Relaxed point defects in Ag2ZnSiTeS3 (Cm)

Each is one defect in a periodic cell, named by the atoms that it adds and removes. Nearby atoms may have rearranged, and its site needn't be the most stable one. Unless it was free, the lattice is the bulk crystal's, which may come from another functional.

One Zn vacancy (Ag16S24Si8Te8Zn7, net moment 1.3 μB), relaxed in r2SCAN+rVV10:
63
Lattice="-7.8091 -7.4997 0.0142 7.8091 -7.4997 -0.0142 0.1152 22.499 12.2078" pbc="T T T"
Ag 3.861 -9.727 -0.007
Ag 3.861 -5.272 -0.007
Ag 0.053 -13.466 0.081
Ag -3.992 -9.768 0.051
Ag -3.992 -5.232 0.051
Ag 0.053 -1.533 0.081
S 1.91 -9.437 1.598
S -1.973 -9.229 1.607
S -1.973 -5.77 1.607
S 5.805 -5.764 1.58
S 1.91 -5.562 1.598
S 1.943 -2.037 1.644
S -2.004 -1.735 1.595
S -5.866 -5.463 1.658
Si 1.829 -3.763 2.784
Si -5.98 -3.736 2.798
Zn 5.895 -3.75 2.843
Si -2.093 -7.5 2.907
Zn 1.996 -7.5 2.905
Zn -1.914 -3.75 2.858
Si -2.022 0 2.894
S 3.919 0 3.979
S 0.095 -3.751 4.084
S -3.798 0 4.117
S 0.095 3.751 4.084
Te 0.089 0 4.187
Te -4.025 3.735 4.442
Te 3.784 3.765 4.428
Te -0.098 7.5 4.479
Ag 0 -2.061 5.996
Ag 3.966 1.459 5.985
Ag 0 2.061 5.996
Ag -3.843 6.041 5.999
Ag -3.854 1.519 6.123
Ag 0.036 5.233 6.105
Ag 3.955 5.981 6.109
Ag 0.036 9.766 6.105
S 1.998 1.74 7.638
S -1.896 2.005 7.686
S -1.936 5.489 7.679
S 5.913 5.495 7.672
S -5.811 5.759 7.652
S 1.982 5.765 7.7
S 1.982 9.234 7.7
S -1.936 9.511 7.679
Si -5.893 7.5 8.921
Zn 2.048 3.73 8.952
Si -1.999 3.75 8.952
Zn -1.833 7.5 8.97
Si 1.902 7.5 8.986
Zn 5.947 7.5 8.962
Si -1.999 11.249 8.952
Zn 2.048 11.269 8.952
S 0.175 14.999 10.147
S 0.158 7.5 10.218
S 4.063 11.239 10.161
S -3.746 11.26 10.175
Te -0.051 11.234 10.548
Te 3.855 14.999 10.516
Te -0.051 18.765 10.548
Te -3.946 14.999 10.584
Ag 0.077 13.485 12.197
Ag 0.077 16.513 12.197
